Relaxed structures from a DFT study of Ru (P63/mmc); in compression along [0001]

They can include metastable forms, forms that only their symmetry keeps from distorting, and reference structures, such as a clean host or a free molecule. Many lattices were held, and may come from another functional.

The crystal (Ru), relaxed in r2SCAN with its compressive strain held at 0.8% and its other strains free:
{"group": "P6_3/mmc", "cell": {"a": 2.71, "c": 4.226}, "sites": [["Ru", "2c", "1/3", "2/3", 0.25]]}

The crystal (Ru), relaxed in r2SCAN with its compressive strain held at 2% and its other strains free:
{"group": "P6_3/mmc", "cell": {"a": 2.718, "c": 4.175}, "sites": [["Ru", "2c", "1/3", "2/3", 0.25]]}

The crystal (Ru), relaxed in r2SCAN with its compressive strain held at 4% and its other strains free:
{"group": "P6_3/mmc", "cell": {"a": 2.734, "c": 4.09}, "sites": [["Ru", "2c", "1/3", "2/3", 0.25]]}

The crystal (Ru), relaxed in r2SCAN with its compressive strain held at 6% and its other strains free:
{"group": "P6_3/mmc", "cell": {"a": 2.753, "c": 4.005}, "sites": [["Ru", "2c", "1/3", "2/3", 0.25]]}

The crystal (Ru), relaxed in r2SCAN with its compressive strain held at 8% and its other strains free:
{"group": "P6_3/mmc", "cell": {"a": 2.778, "c": 3.92}, "sites": [["Ru", "2c", "1/3", "2/3", 0.25]]}

The crystal (Ru), relaxed in r2SCAN with its compressive strain held at 10% and its other strains free:
{"group": "P6_3/mmc", "cell": {"a": 2.807, "c": 3.834}, "sites": [["Ru", "2c", "1/3", "2/3", 0.25]]}

The crystal (Ru), relaxed in r2SCAN with its compressive strain held at 12% and its other strains free:
{"group": "P6_3/mmc", "cell": {"a": 2.847, "c": 3.749}, "sites": [["Ru", "2c", "1/3", "2/3", 0.25]]}

The crystal (Ru), relaxed in r2SCAN with its compressive strain held at 16% and its other strains free:
{"group": "P6_3/mmc", "cell": {"a": 2.949, "c": 3.579}, "sites": [["Ru", "2c", "1/3", "2/3", 0.25]]}

The crystal (Ru), relaxed in r2SCAN with its compressive strain held at 18% and its other strains free:
{"group": "P6_3/mmc", "cell": {"a": 3.037, "c": 3.494}, "sites": [["Ru", "2c", "1/3", "2/3", 0.25]]}

The crystal (Ru), relaxed in r2SCAN with its compressive strain held at 14% and its other strains free:
{"group": "P6_3/mmc", "cell": {"a": 2.893, "c": 3.664}, "sites": [["Ru", "2c", "1/3", "2/3", 0.25]]}

The crystal (Ru), relaxed in PBEsol with its compressive strain held at 0.8% and its other strains free:
{"group": "P6_3/mmc", "cell": {"a": 2.697, "c": 4.213}, "sites": [["Ru", "2c", "1/3", "2/3", 0.25]]}

The crystal (Ru), relaxed in PBEsol with its compressive strain held at 2% and its other strains free:
{"group": "P6_3/mmc", "cell": {"a": 2.705, "c": 4.162}, "sites": [["Ru", "2c", "1/3", "2/3", 0.25]]}

The crystal (Ru), relaxed in PBEsol with its compressive strain held at 4% and its other strains free:
{"group": "P6_3/mmc", "cell": {"a": 2.72, "c": 4.077}, "sites": [["Ru", "2c", "1/3", "2/3", 0.25]]}

The crystal (Ru), relaxed in PBEsol with its compressive strain held at 6% and its other strains free:
{"group": "P6_3/mmc", "cell": {"a": 2.74, "c": 3.992}, "sites": [["Ru", "2c", "1/3", "2/3", 0.25]]}

The crystal (Ru), relaxed in PBEsol with its compressive strain held at 8% and its other strains free:
{"group": "P6_3/mmc", "cell": {"a": 2.763, "c": 3.907}, "sites": [["Ru", "2c", "1/3", "2/3", 0.25]]}

The crystal (Ru), relaxed in PBEsol with its compressive strain held at 10% and its other strains free:
{"group": "P6_3/mmc", "cell": {"a": 2.792, "c": 3.822}, "sites": [["Ru", "2c", "1/3", "2/3", 0.25]]}

The crystal (Ru), relaxed in PBEsol with its compressive strain held at 12% and its other strains free:
{"group": "P6_3/mmc", "cell": {"a": 2.83, "c": 3.737}, "sites": [["Ru", "2c", "1/3", "2/3", 0.25]]}

The crystal (Ru), relaxed in PBEsol with its compressive strain held at 14% and its other strains free:
{"group": "P6_3/mmc", "cell": {"a": 2.878, "c": 3.653}, "sites": [["Ru", "2c", "1/3", "2/3", 0.25]]}

The crystal (Ru), relaxed in PBEsol with its compressive strain held at 16% and its other strains free:
{"group": "P6_3/mmc", "cell": {"a": 2.928, "c": 3.568}, "sites": [["Ru", "2c", "1/3", "2/3", 0.25]]}

The crystal (Ru), relaxed in PBEsol with its compressive strain held at 18% and its other strains free:
{"group": "P6_3/mmc", "cell": {"a": 3.013, "c": 3.483}, "sites": [["Ru", "2c", "1/3", "2/3", 0.25]]}

The crystal (Ru), relaxed in PBEsol with its compressive strain held at 17% and its other strains free:
{"group": "P6_3/mmc", "cell": {"a": 2.966, "c": 3.525}, "sites": [["Ru", "2c", "1/3", "2/3", 0.25]]}

The crystal (Ru), relaxed in PBEsol with its compressive strain held at 16.5% and its other strains free:
{"group": "P6_3/mmc", "cell": {"a": 2.947, "c": 3.546}, "sites": [["Ru", "2c", "1/3", "2/3", 0.25]]}

The crystal (Ru), relaxed in PBEsol with its compressive strain held at 16.25% and its other strains free:
{"group": "P6_3/mmc", "cell": {"a": 2.937, "c": 3.557}, "sites": [["Ru", "2c", "1/3", "2/3", 0.25]]}

The crystal (Ru), relaxed in PBEsol with its compressive strain held at 15.06% and its other strains free:
{"group": "P6_3/mmc", "cell": {"a": 2.902, "c": 3.608}, "sites": [["Ru", "2c", "1/3", "2/3", 0.25]]}

The crystal (Ru), relaxed in RPBE with its compressive strain held at 0.8% and its other strains free:
{"group": "P6_3/mmc", "cell": {"a": 2.74, "c": 4.277}, "sites": [["Ru", "2c", "1/3", "2/3", 0.25]]}

The crystal (Ru), relaxed in RPBE with its compressive strain held at 2% and its other strains free:
{"group": "P6_3/mmc", "cell": {"a": 2.748, "c": 4.225}, "sites": [["Ru", "2c", "1/3", "2/3", 0.25]]}

The crystal (Ru), relaxed in RPBE with its compressive strain held at 4% and its other strains free:
{"group": "P6_3/mmc", "cell": {"a": 2.764, "c": 4.139}, "sites": [["Ru", "2c", "1/3", "2/3", 0.25]]}

The crystal (Ru), relaxed in RPBE with its compressive strain held at 6% and its other strains free:
{"group": "P6_3/mmc", "cell": {"a": 2.783, "c": 4.053}, "sites": [["Ru", "2c", "1/3", "2/3", 0.25]]}

The crystal (Ru), relaxed in RPBE with its compressive strain held at 8% and its other strains free:
{"group": "P6_3/mmc", "cell": {"a": 2.808, "c": 3.966}, "sites": [["Ru", "2c", "1/3", "2/3", 0.25]]}

The crystal (Ru), relaxed in RPBE with its compressive strain held at 10% and its other strains free:
{"group": "P6_3/mmc", "cell": {"a": 2.837, "c": 3.88}, "sites": [["Ru", "2c", "1/3", "2/3", 0.25]]}

The crystal (Ru), relaxed in RPBE with its compressive strain held at 12% and its other strains free:
{"group": "P6_3/mmc", "cell": {"a": 2.877, "c": 3.794}, "sites": [["Ru", "2c", "1/3", "2/3", 0.25]]}

The crystal (Ru), relaxed in RPBE with its compressive strain held at 16% and its other strains free:
{"group": "P6_3/mmc", "cell": {"a": 2.981, "c": 3.621}, "sites": [["Ru", "2c", "1/3", "2/3", 0.25]]}

The crystal (Ru), relaxed in RPBE with its compressive strain held at 18% and its other strains free:
{"group": "P6_3/mmc", "cell": {"a": 3.071, "c": 3.535}, "sites": [["Ru", "2c", "1/3", "2/3", 0.25]]}

The crystal (Ru), relaxed in RPBE with its compressive strain held at 14% and its other strains free:
{"group": "P6_3/mmc", "cell": {"a": 2.924, "c": 3.708}, "sites": [["Ru", "2c", "1/3", "2/3", 0.25]]}
